Relaxed structures from a DFT study of an O vacancy holding one H in amorphous In-Ga-Zn oxide (In:Ga:Zn = 5:1:3)

They can include metastable forms and reference structures, such as a clean host or a free molecule. Learned potentials proposed many of the starting structures, and made any amorphous part.

A periodic cell (Ga8HIn40O95Zn24, charge +1), relaxed in HSE06:
168
Lattice="12.9606 0 0 0 12.9606 0 0 0 12.9606" pbc="T T T"
O 10.543 2.216 0.046
In 11.398 0.291 0.26
In 6.429 4.042 0.395
O 1.926 4.933 0.375
In 2.258 7.027 0.392
Zn 8.045 11.721 0.366
O 4.509 10.395 0.568
Ga 3.469 3.499 0.654
Zn 11.315 3.88 0.759
O 6.667 7.697 0.811
O 8.947 9.92 0.799
O 3.162 0.146 0.86
O 0.39 0.771 0.91
O 4.649 5.016 0.962
H 3.833 0.802 1.087
O 5.183 2.325 1.145
O 10.607 5.728 1.094
O 6.544 12.726 1.213
O 9.839 12.355 1.308
Zn 0.522 11.856 1.499
O 11.712 9.091 1.566
Zn 3.008 9.625 1.649
O 0.669 6.894 1.825
Ga 10.408 10.526 1.88
Zn 11.682 7.123 2.011
O 3.5 7.616 2.036
O 12.577 3.436 2.217
O 7.261 4.907 2.187
Zn 5.419 11.316 2.165
O 2.576 3.197 2.345
In 1.053 4.886 2.272
In 5.397 6.453 2.265
In 7.826 8.785 2.333
Zn 1.062 1.818 2.386
Zn 9.16 5.508 2.417
O 1.515 10.66 2.588
Zn 9.466 0.734 2.665
In 6.012 1.237 2.744
O 11.927 11.372 2.785
O 11.221 1.294 3.284
O 7.976 1.806 3.265
O 3.974 10.314 3.29
O 6.771 10.408 3.306
O 8.825 7.169 3.386
O 9.477 9.895 3.377
In 12.836 9.492 3.512
Zn 7.247 3.695 3.689
O 6.204 7.76 3.663
O 4.863 12.8 3.687
Ga 11.584 2.999 3.769
O 10.173 4.191 3.829
In 2.795 12.011 3.773
O 1.314 0.611 3.877
In 2.632 7.202 3.883
In 3.802 3.669 4.042
O 11.702 7.609 3.957
O 4.347 5.671 4.075
O 5.613 2.732 4.235
O 1.567 5.443 4.153
In 11.582 12.481 4.479
O 9.511 12.59 4.459
In 5.233 9.392 4.625
O 1.151 8.356 4.779
In 10.021 8.411 4.818
In 8.21 11.014 4.751
Zn 8.407 1.103 5.126
In 7.478 6.889 5.148
O 12.764 2.947 5.175
O 7.485 4.763 5.318
O 11.568 10.094 5.259
O 2.464 2.976 5.409
Ga 0.958 1.495 5.508
O 3.78 8.097 5.451
O 8.056 9.01 5.499
Zn 12.661 7.147 5.627
In 9.57 4.563 5.742
O 3.154 12.303 5.752
In 5.172 12.613 5.874
O 7.271 12.632 5.852
In 1.147 4.528 5.979
O 12.534 0.219 6.122
O 9.45 6.701 6.189
O 8.554 2.53 6.336
In 4.439 6.154 6.255
O 12.284 5.455 6.416
O 5.53 10.495 6.395
In 6.482 3.187 6.735
O 4.663 4.155 6.735
O 1.225 10.552 6.677
O 2.377 6.26 6.815
O 6.204 7.059 6.79
In 2.104 8.601 6.764
Ga 12.448 10.052 6.882
O 5.2 1.416 7.082
Zn 3.522 2.529 7.103
O 1.822 1.399 7.19
Zn 7.221 9.604 7.173
O 12.899 8.28 7.346
O 8.788 10.732 7.404
In 1.971 12.255 7.495
O 9.983 4.363 7.738
Zn 8.042 12.472 7.744
Zn 11.684 0.048 7.912
O 1.176 4.098 8.199
O 11.56 10.998 8.162
In 12.034 4.532 8.288
In 9.586 6.498 8.335
In 9.249 2.468 8.409
O 9.726 0.422 8.481
O 3.126 9.02 8.485
In 4.73 10.328 8.621
O 3.722 12.101 8.566
O 7.172 2.915 8.727
O 10.388 8.387 8.684
Ga 9.976 10.162 8.66
O 11.946 2.536 8.899
In 2.371 5.747 8.858
In 6.265 7.159 8.92
O 6.437 9.193 8.853
O 6.54 12.324 8.937
O 0.476 12.933 8.945
In 1.188 2.041 9.113
O 4.411 6.275 9.132
In 4.942 0.723 9.156
O 7.859 5.89 9.255
O 3.437 2.19 9.367
In 12.349 7.994 9.515
O 11.269 6.011 9.574
O 1.286 7.199 9.819
In 7.419 4.088 10.433
O 9.728 10.653 10.399
Zn 9.784 12.581 10.369
O 9.454 2.96 10.453
In 2.401 8.844 10.511
O 0.439 9.807 10.471
O 2.719 4.874 10.735
In 0.157 11.869 10.71
O 4.113 10.101 10.798
Zn 6.894 11.877 10.76
In 11.528 2.558 10.964
Zn 3.737 3.177 11.021
Ga 4.431 5.967 10.989
O 11.479 0.359 11.096
O 6.115 7.259 11.131
O 0.787 2.445 11.174
O 5.401 4.398 11.222
O 5.193 0.08 11.253
O 1.963 12.533 11.438
O 12.015 7.742 11.634
Zn 1.047 4.365 11.688
Zn 8.9 9.527 11.74
O 8.389 12.911 11.701
In 10.714 6.203 11.819
O 3.643 7.429 11.835
O 9.124 7.589 11.779
O 11.985 4.471 11.912
O 7.047 10.324 11.878
Zn 8.858 1.829 12.025
O 7.114 2.528 12.117
In 3.731 11.78 12.103
In 5.404 9.02 12.152
O 7.951 5.107 12.271
Ga 7.534 6.873 12.265
Zn 1.809 1.209 12.466
Zn 5.996 1.051 12.705
In 12.747 9.311 12.654
O 12.434 11.363 12.792
O 1.823 9.052 12.916

A periodic cell (Ga8HIn40O95Zn24, charge +1), relaxed in r2SCAN:
168
Lattice="12.9606 0 0 0 12.9606 0 0 0 12.9606" pbc="T T T"
O 10.517 2.247 0.051
In 6.466 3.989 0.404
O 1.999 4.812 0.374
In 2.281 6.957 0.424
Zn 8.063 11.666 0.39
In 11.523 0.406 0.533
Ga 3.547 3.405 0.694
Zn 11.214 3.952 0.717
O 4.558 10.3 0.721
O 6.682 7.664 0.829
O 8.998 9.879 0.825
O 0.499 1.036 0.855
O 4.668 4.974 0.95
O 10.517 5.803 1.039
O 5.23 2.309 1.101
O 6.556 12.662 1.244
O 9.862 12.317 1.301
Zn 0.847 11.785 1.463
O 11.712 9.032 1.595
O 2.74 12.54 1.57
O 0.691 6.783 1.812
Zn 3.06 9.487 1.809
Ga 10.465 10.515 1.919
Zn 11.712 7.043 2.008
O 3.531 7.521 2.071
O 12.393 3.692 2.177
O 7.27 4.882 2.207
Zn 1.771 1.34 2.283
In 1.123 4.743 2.277
In 5.45 6.392 2.293
Zn 5.474 11.268 2.296
O 2.708 3.079 2.393
Zn 9.178 5.477 2.442
In 7.857 8.775 2.388
Zn 9.383 0.655 2.655
O 1.503 10.35 2.694
In 5.947 1.23 2.756
O 12.01 11.355 2.769
O 11.211 1.29 3.013
O 7.949 1.759 3.264
O 8.843 7.121 3.422
O 9.534 9.863 3.415
O 4.052 10.197 3.396
O 6.855 10.415 3.413
Ga 11.573 2.977 3.641
In 12.823 9.394 3.568
Zn 7.313 3.652 3.703
O 6.248 7.75 3.668
In 2.808 11.882 3.727
O 4.925 12.731 3.728
O 10.072 4.098 3.807
O 1.178 0.457 3.93
In 2.699 7.155 3.961
O 11.73 7.485 3.954
O 1.777 5.285 4.14
In 3.826 3.73 4.168
O 4.469 5.704 4.159
O 5.64 2.727 4.28
In 11.75 12.636 4.339
O 9.623 12.613 4.48
In 5.333 9.342 4.739
In 10.048 8.329 4.846
O 1.156 8.215 4.884
In 8.354 10.996 4.863
Zn 8.457 1.082 5.126
O 12.708 2.902 5.104
In 7.482 6.835 5.17
O 11.546 9.906 5.323
O 2.422 2.89 5.41
O 7.501 4.715 5.356
Ga 0.948 1.477 5.497
O 8.047 8.955 5.545
O 3.82 8.079 5.556
Zn 12.641 7.116 5.696
O 3.144 12.252 5.732
In 9.634 4.524 5.758
In 5.179 12.557 5.87
O 7.302 12.642 5.882
In 1.101 4.481 5.959
O 12.504 0.224 6.156
O 9.469 6.661 6.211
O 8.609 2.496 6.345
O 12.219 5.394 6.395
In 4.451 6.157 6.401
O 5.534 10.481 6.514
In 6.488 3.144 6.673
O 4.621 4.106 6.674
O 1.189 10.518 6.716
O 2.337 6.232 6.841
O 6.241 7.099 6.848
In 2.11 8.586 6.82
Ga 12.413 10.006 6.936
O 5.197 1.388 7.046
Zn 3.506 2.479 7.101
O 1.813 1.361 7.2
Zn 7.21 9.561 7.209
O 8.76 10.767 7.322
O 12.889 8.238 7.437
In 1.982 12.224 7.498
Zn 8.037 12.515 7.747
O 9.945 4.363 7.789
Zn 11.676 0.014 7.931
O 1.135 4.084 8.195
O 11.526 10.97 8.22
In 11.997 4.52 8.322
In 9.269 2.424 8.415
In 9.554 6.5 8.358
O 9.728 0.366 8.548
O 3.124 9.012 8.573
Ga 9.899 10.183 8.628
O 3.756 12.142 8.574
O 7.12 2.802 8.713
O 10.314 8.417 8.726
In 4.719 10.348 8.728
O 11.867 2.487 8.88
In 2.309 5.768 8.886
In 6.282 7.187 8.976
O 6.484 9.25 8.96
O 6.579 12.328 9.043
O 0.481 12.908 8.994
In 5.027 0.762 9.114
In 1.145 2.033 9.072
O 4.404 6.26 9.095
O 7.825 5.834 9.256
O 3.467 2.179 9.355
O 11.264 6.045 9.581
In 12.323 8.047 9.556
O 1.246 7.188 9.944
O 9.355 10.715 10.317
In 7.403 4.025 10.409
O 9.43 2.934 10.46
O 0.454 9.877 10.541
Zn 7.319 11.458 10.538
Zn 9.842 12.626 10.474
In 2.386 8.854 10.604
O 2.705 4.875 10.743
In 0.231 11.955 10.843
O 4.076 10.163 10.936
In 11.505 2.545 10.99
Zn 3.714 3.197 10.984
Ga 4.438 5.949 10.977
O 0.744 2.549 11.076
O 6.091 7.21 11.148
O 11.496 0.35 11.242
O 5.371 4.351 11.204
O 4.817 0.277 11.447
H 4.082 0.916 11.522
O 11.876 7.884 11.639
O 2.048 12.712 11.577
Zn 1.003 4.449 11.687
O 9.06 7.552 11.68
O 8.319 12.879 11.733
In 10.689 6.231 11.8
Zn 8.933 9.45 11.817
O 11.974 4.513 11.887
O 3.653 7.394 11.861
Zn 8.873 1.784 12.049
O 7.059 10.242 11.959
O 7.113 2.475 12.066
In 5.387 8.98 12.214
O 7.95 5.06 12.263
Ga 7.517 6.824 12.289
Zn 1.781 1.504 12.398
In 3.537 11.666 12.487
Zn 6.166 0.938 12.738
In 12.78 9.331 12.733
O 1.872 9.033 12.925
O 12.587 11.422 12.909

A periodic cell (Ga8HIn40O95Zn24, charge +1), relaxed in HSE06:
168
Lattice="12.9606 0 0 0 12.9606 0 0 0 12.9606" pbc="T T T"
O 10.543 2.226 0.027
In 11.512 0.362 0.44
In 6.465 3.997 0.413
O 2.003 4.835 0.371
In 2.287 6.965 0.437
Zn 8.076 11.692 0.395
Ga 3.547 3.41 0.684
Zn 11.238 3.934 0.718
O 4.545 10.294 0.701
O 6.691 7.663 0.848
O 8.989 9.906 0.839
O 0.463 0.989 0.862
O 4.676 4.972 0.968
O 10.527 5.79 1.046
O 5.237 2.318 1.112
O 6.556 12.673 1.238
O 9.888 12.336 1.316
Zn 0.824 11.788 1.474
O 11.713 9.052 1.589
O 2.733 12.533 1.563
O 0.688 6.779 1.8
Zn 3.051 9.495 1.814
Ga 10.464 10.523 1.932
Zn 11.715 7.059 2.007
O 3.521 7.522 2.089
O 12.4 3.69 2.197
O 7.27 4.881 2.209
Zn 1.752 1.341 2.272
In 1.114 4.754 2.259
In 5.449 6.397 2.299
Zn 5.473 11.273 2.285
O 2.687 3.085 2.369
In 7.856 8.774 2.388
Zn 9.18 5.484 2.456
Zn 9.407 0.691 2.666
O 1.491 10.357 2.708
In 5.948 1.231 2.753
O 11.999 11.352 2.807
O 11.193 1.334 3.113
O 7.934 1.763 3.272
O 8.83 7.135 3.428
O 9.527 9.861 3.416
O 4.05 10.218 3.384
O 6.847 10.393 3.397
In 12.817 9.406 3.582
Ga 11.589 3.017 3.686
Zn 7.258 3.662 3.712
O 6.237 7.739 3.685
In 2.812 11.897 3.715
O 4.936 12.736 3.724
O 10.094 4.136 3.843
O 1.213 0.478 3.934
In 2.687 7.141 3.964
O 11.722 7.506 3.952
In 3.799 3.72 4.114
O 1.766 5.282 4.121
O 5.596 2.729 4.246
O 4.453 5.682 4.154
In 11.72 12.655 4.347
O 9.601 12.6 4.482
In 5.308 9.338 4.717
In 10.041 8.334 4.841
In 8.331 10.991 4.836
O 1.158 8.214 4.878
Zn 8.426 1.074 5.124
O 12.743 2.926 5.128
In 7.483 6.854 5.182
O 11.55 9.869 5.342
O 2.452 2.917 5.423
O 7.474 4.73 5.359
Ga 0.957 1.489 5.493
O 3.811 8.069 5.537
O 8.06 8.967 5.546
Zn 12.636 7.13 5.691
O 3.153 12.248 5.717
In 9.572 4.521 5.764
In 5.179 12.553 5.858
O 7.295 12.613 5.879
In 1.133 4.495 5.965
O 12.508 0.228 6.139
O 9.461 6.66 6.218
O 8.57 2.494 6.352
O 12.278 5.414 6.415
In 4.464 6.14 6.36
O 5.514 10.47 6.483
In 6.49 3.156 6.725
O 4.658 4.117 6.743
O 1.195 10.512 6.725
O 2.372 6.221 6.838
O 6.231 7.08 6.847
In 2.108 8.578 6.806
Ga 12.422 9.997 6.946
O 5.213 1.373 7.058
Zn 3.529 2.484 7.096
O 1.821 1.362 7.189
Zn 7.19 9.584 7.2
O 12.906 8.239 7.447
O 8.748 10.754 7.364
In 1.983 12.229 7.467
Zn 8.036 12.51 7.75
O 9.969 4.356 7.766
Zn 11.684 0.004 7.915
O 1.157 4.088 8.201
O 11.521 10.965 8.213
In 12.018 4.526 8.305
In 9.269 2.443 8.417
In 9.574 6.494 8.357
O 9.734 0.394 8.529
O 3.094 8.982 8.567
Ga 9.906 10.165 8.639
O 3.744 12.092 8.555
O 7.164 2.867 8.725
O 10.334 8.403 8.735
In 4.677 10.295 8.713
O 11.893 2.513 8.886
In 2.332 5.771 8.88
O 6.437 9.231 8.936
In 6.281 7.174 8.971
O 0.498 12.905 8.979
In 4.984 0.705 9.105
In 1.143 2.035 9.057
O 4.408 6.28 9.124
O 6.591 12.367 9.066
O 7.847 5.866 9.268
O 3.47 2.138 9.359
O 11.272 6.03 9.574
In 12.334 8.02 9.554
O 1.253 7.172 9.935
O 9.365 10.707 10.322
In 7.413 4.05 10.426
Zn 9.853 12.621 10.441
O 9.446 2.94 10.456
O 0.458 9.863 10.535
In 2.375 8.832 10.606
Zn 7.335 11.476 10.55
O 2.718 4.876 10.73
In 0.246 11.931 10.81
Zn 3.74 3.209 10.948
O 4.05 10.143 10.927
In 11.513 2.555 10.977
Ga 4.44 5.957 10.988
O 0.746 2.538 11.066
O 11.52 0.339 11.198
O 5.383 4.368 11.205
O 6.1 7.231 11.157
O 4.794 0.26 11.468
H 4.059 0.893 11.528
O 11.9 7.87 11.634
O 2.036 12.68 11.577
Zn 1.022 4.434 11.682
O 9.081 7.546 11.733
O 8.362 12.878 11.732
In 10.712 6.235 11.819
Zn 8.923 9.45 11.832
O 11.976 4.511 11.887
O 3.655 7.392 11.875
O 7.052 10.236 11.949
Zn 8.874 1.795 12.034
O 7.118 2.486 12.085
In 5.382 8.991 12.193
O 7.928 5.069 12.269
Ga 7.517 6.834 12.3
Zn 1.742 1.468 12.394
In 3.524 11.65 12.482
Zn 6.132 0.965 12.748
In 12.777 9.325 12.728
O 1.855 9.015 12.921
O 12.583 11.404 12.888

A periodic cell (Ga8HIn40O95Zn24, charge +1), relaxed in r2SCAN:
168
Lattice="12.9606 0 0 0 12.9606 0 0 0 12.9606" pbc="T T T"
O 10.543 2.241 0.07
O 7.226 2.242 0.254
In 6.546 4.117 0.388
O 1.961 4.854 0.387
In 2.262 6.981 0.365
Zn 8.07 11.689 0.383
In 11.543 0.369 0.529
O 4.51 10.385 0.578
Ga 3.384 3.401 0.703
Zn 11.223 3.948 0.733
O 0.509 1.043 0.837
O 6.667 7.637 0.792
O 8.942 9.894 0.824
O 10.544 5.811 1.046
O 4.696 4.729 1.099
Zn 1.213 11.981 1.075
O 4.646 1.729 1.245
O 9.849 12.337 1.278
O 6.567 12.562 1.3
H 3.926 1.02 1.443
O 11.684 9.066 1.544
Zn 3.034 9.573 1.673
O 0.704 6.885 1.791
O 2.83 12.923 1.808
Ga 10.423 10.527 1.915
Zn 11.704 7.108 1.987
O 3.552 7.548 1.99
O 12.404 3.673 2.195
O 7.283 4.976 2.22
In 1.057 4.845 2.308
In 5.411 6.371 2.303
Zn 5.428 11.245 2.266
Zn 1.535 1.463 2.432
O 2.55 3.179 2.428
In 7.838 8.765 2.378
Zn 9.218 5.52 2.472
O 1.497 10.534 2.48
Zn 9.423 0.667 2.662
In 6.098 1.153 2.765
O 11.903 11.344 2.811
O 11.23 1.305 3.058
O 8.024 1.775 3.344
O 3.995 10.216 3.327
O 8.849 7.155 3.431
O 9.487 9.864 3.4
O 6.805 10.369 3.407
In 12.843 9.519 3.477
Ga 11.553 3 3.668
Zn 7.371 3.666 3.67
O 6.219 7.717 3.672
In 2.807 11.968 3.728
O 10.064 4.137 3.821
In 2.617 7.237 3.848
O 5.021 12.703 3.779
O 11.736 7.556 3.911
O 1.055 0.477 4.036
O 5.667 2.736 4.137
In 3.84 3.646 4.113
O 4.304 5.671 4.066
O 1.5 5.505 4.188
In 11.759 12.624 4.378
O 9.621 12.603 4.475
In 5.285 9.352 4.689
O 1.149 8.369 4.802
In 10.072 8.383 4.847
In 8.317 11.007 4.814
Zn 8.529 1.07 5.193
O 12.637 2.965 5.175
In 7.501 6.856 5.168
O 7.505 4.714 5.344
O 11.552 9.95 5.323
O 2.373 2.946 5.377
O 3.777 8.073 5.465
Ga 0.847 1.528 5.565
Zn 12.683 7.134 5.589
O 8.068 8.981 5.554
O 3.172 12.294 5.745
In 9.634 4.532 5.787
In 5.225 12.57 5.877
O 7.345 12.627 5.917
In 1.083 4.532 5.976
O 12.432 0.277 6.222
In 4.413 6.13 6.242
O 9.476 6.682 6.189
O 8.635 2.507 6.384
O 12.213 5.471 6.438
O 5.539 10.474 6.476
O 4.63 4.076 6.564
In 6.514 3.163 6.686
O 1.213 10.54 6.707
O 6.175 7.048 6.779
In 2.11 8.589 6.777
O 2.364 6.214 6.851
Ga 12.435 10.01 6.923
Zn 3.504 2.475 7.041
O 5.195 1.4 7.07
O 1.803 1.401 7.202
Zn 7.278 9.6 7.213
O 12.944 8.242 7.403
O 8.826 10.753 7.422
In 1.968 12.253 7.487
O 9.931 4.397 7.826
Zn 8.06 12.479 7.8
Zn 11.65 0.014 7.982
O 1.119 4.085 8.221
O 11.605 10.99 8.231
In 11.994 4.552 8.344
In 9.618 6.574 8.319
In 9.307 2.433 8.461
O 3.193 8.905 8.506
O 9.718 0.376 8.601
In 4.741 10.324 8.601
O 7.153 2.897 8.708
O 10.417 8.443 8.7
Ga 9.99 10.213 8.716
O 3.648 12.077 8.7
O 11.783 2.531 8.935
In 2.382 5.711 8.891
In 6.219 7.196 8.896
O 6.484 9.214 8.895
O 6.503 12.274 8.937
O 0.509 12.95 9.029
In 4.942 0.721 9.144
In 1.146 2.061 9.09
O 4.475 6.095 9.13
O 7.861 5.966 9.184
O 3.43 2.174 9.376
In 12.388 8.045 9.545
O 11.27 6.067 9.604
O 1.292 7.121 9.931
In 7.482 4.215 10.277
In 2.42 8.797 10.543
O 0.511 9.863 10.48
O 9.711 10.688 10.459
Zn 9.803 12.616 10.532
O 9.287 2.919 10.561
Zn 6.921 11.801 10.737
O 2.776 4.806 10.774
O 4.174 10.012 10.784
In 0.202 11.928 10.815
In 11.468 2.533 11.04
Ga 4.499 5.85 10.997
O 0.74 2.533 11.093
Zn 3.709 3.074 11.064
O 6.135 7.143 11.114
O 11.497 0.36 11.246
O 5.198 0.084 11.276
O 5.493 4.23 11.289
O 12.022 7.83 11.65
Zn 1.012 4.435 11.677
O 9.124 7.609 11.716
O 8.279 12.939 11.719
In 10.742 6.259 11.809
Zn 8.915 9.533 11.779
O 2.003 12.571 11.843
O 11.98 4.505 11.891
O 3.719 7.321 11.861
O 7.034 10.276 11.884
In 3.808 11.668 12.018
Zn 8.778 1.835 12.196
O 8.024 5.073 12.187
In 5.423 8.923 12.206
Ga 7.58 6.86 12.25
Zn 1.829 1.504 12.389
In 12.802 9.359 12.727
Zn 5.975 0.86 12.823
O 1.9 9.018 12.828
O 12.618 11.436 12.877

A periodic cell (Ga8HIn40O95Zn24, charge +1), relaxed in HSE06:
168
Lattice="12.9606 0 0 0 12.9606 0 0 0 12.9606" pbc="T T T"
O 10.554 2.228 0.039
O 7.194 2.269 0.154
In 11.525 0.343 0.436
In 6.532 4.127 0.387
O 1.963 4.882 0.368
In 2.273 6.992 0.385
Zn 8.093 11.713 0.399
O 4.499 10.377 0.563
Ga 3.373 3.416 0.672
Zn 11.228 3.937 0.726
O 0.47 1.003 0.839
O 6.675 7.645 0.805
O 8.947 9.919 0.84
O 10.541 5.806 1.047
O 4.694 4.726 1.117
Zn 1.151 11.952 1.142
O 4.634 1.699 1.238
O 9.884 12.356 1.303
O 6.577 12.574 1.309
H 3.912 1.011 1.432
O 11.694 9.083 1.543
Zn 3.034 9.572 1.686
O 0.697 6.872 1.785
O 2.796 12.9 1.817
Ga 10.436 10.536 1.934
Zn 11.702 7.118 1.986
O 3.549 7.537 2.015
O 12.387 3.695 2.212
O 7.274 4.976 2.214
In 1.042 4.85 2.271
In 5.425 6.377 2.309
Zn 5.434 11.245 2.258
Zn 1.516 1.449 2.42
O 2.516 3.17 2.375
In 7.845 8.768 2.375
Zn 9.213 5.519 2.485
O 1.49 10.509 2.521
Zn 9.428 0.711 2.674
In 6.058 1.148 2.774
O 11.906 11.329 2.868
O 11.2 1.363 3.139
O 7.974 1.782 3.346
O 4 10.229 3.324
O 8.833 7.163 3.434
O 9.49 9.859 3.401
O 6.808 10.354 3.391
In 12.837 9.505 3.507
Ga 11.562 3.05 3.709
Zn 7.267 3.68 3.68
O 6.219 7.724 3.679
In 2.811 11.97 3.731
O 5.03 12.688 3.794
O 10.073 4.172 3.857
In 2.641 7.212 3.871
O 11.728 7.555 3.915
O 1.057 0.494 4.044
In 3.766 3.687 4.035
O 5.571 2.756 4.059
O 1.63 5.419 4.137
O 4.36 5.668 4.085
In 11.743 12.673 4.369
O 9.603 12.604 4.47
In 5.275 9.354 4.675
O 1.158 8.329 4.803
In 10.06 8.375 4.84
In 8.306 11.007 4.78
Zn 8.479 1.064 5.185
O 12.677 2.998 5.186
In 7.495 6.877 5.175
O 7.457 4.726 5.348
O 2.41 2.961 5.388
O 11.558 9.871 5.353
O 3.785 8.07 5.466
Ga 0.85 1.541 5.567
Zn 12.658 7.174 5.624
O 8.08 8.999 5.555
O 3.176 12.294 5.734
In 9.543 4.518 5.788
In 5.223 12.559 5.885
O 7.341 12.589 5.918
In 1.124 4.551 5.967
O 12.418 0.3 6.208
In 4.441 6.116 6.24
O 9.461 6.671 6.194
O 8.577 2.501 6.397
O 12.291 5.495 6.457
O 5.519 10.464 6.461
O 4.662 4.094 6.67
O 1.214 10.543 6.693
In 6.505 3.176 6.761
O 2.398 6.205 6.84
O 6.185 7.041 6.787
In 2.113 8.59 6.762
Ga 12.444 10.006 6.939
Zn 3.526 2.472 7.019
O 5.21 1.386 7.078
O 1.809 1.397 7.193
Zn 7.264 9.627 7.21
O 0.01 8.252 7.426
O 8.819 10.735 7.488
In 1.972 12.254 7.465
O 9.96 4.381 7.791
Zn 8.067 12.472 7.806
Zn 11.658 0.012 7.971
O 1.143 4.085 8.221
O 11.604 10.99 8.228
In 12.019 4.547 8.315
In 9.643 6.559 8.314
In 9.306 2.448 8.465
O 3.149 8.909 8.503
O 9.724 0.403 8.591
In 4.706 10.282 8.586
O 7.187 2.938 8.74
O 10.442 8.421 8.708
Ga 10.01 10.188 8.739
O 3.659 12.047 8.653
O 11.81 2.548 8.935
In 2.396 5.718 8.875
In 6.239 7.19 8.899
O 6.443 9.204 8.876
O 6.521 12.311 8.959
O 0.528 12.944 9.018
In 4.922 0.679 9.145
In 1.159 2.058 9.08
O 4.472 6.151 9.143
O 7.888 5.981 9.192
O 3.435 2.132 9.387
In 12.401 8.016 9.546
O 11.283 6.043 9.59
O 1.303 7.111 9.926
In 7.498 4.243 10.3
O 9.311 2.942 10.55
In 2.409 8.782 10.546
O 0.515 9.85 10.483
O 9.752 10.671 10.478
Zn 9.814 12.601 10.506
O 2.788 4.817 10.748
O 4.148 9.999 10.78
Zn 6.916 11.812 10.757
In 0.225 11.91 10.793
In 11.479 2.545 11.021
Zn 3.736 3.099 11.027
Ga 4.495 5.874 10.995
O 0.744 2.529 11.08
O 6.147 7.168 11.121
O 11.519 0.355 11.206
O 5.182 0.049 11.287
O 5.498 4.271 11.28
O 12.031 7.821 11.643
Zn 1.028 4.43 11.66
O 9.14 7.6 11.75
O 8.313 12.928 11.722
In 10.757 6.26 11.818
Zn 8.919 9.532 11.795
O 2.009 12.562 11.799
O 11.979 4.505 11.89
O 3.724 7.328 11.879
O 7.034 10.261 11.876
In 3.788 11.647 12.013
Zn 8.778 1.843 12.165
O 8.003 5.085 12.2
In 5.423 8.933 12.189
Ga 7.581 6.873 12.263
Zn 1.79 1.467 12.384
In 12.797 9.349 12.719
Zn 5.955 0.854 12.831
O 1.883 9.003 12.835
O 12.619 11.419 12.858
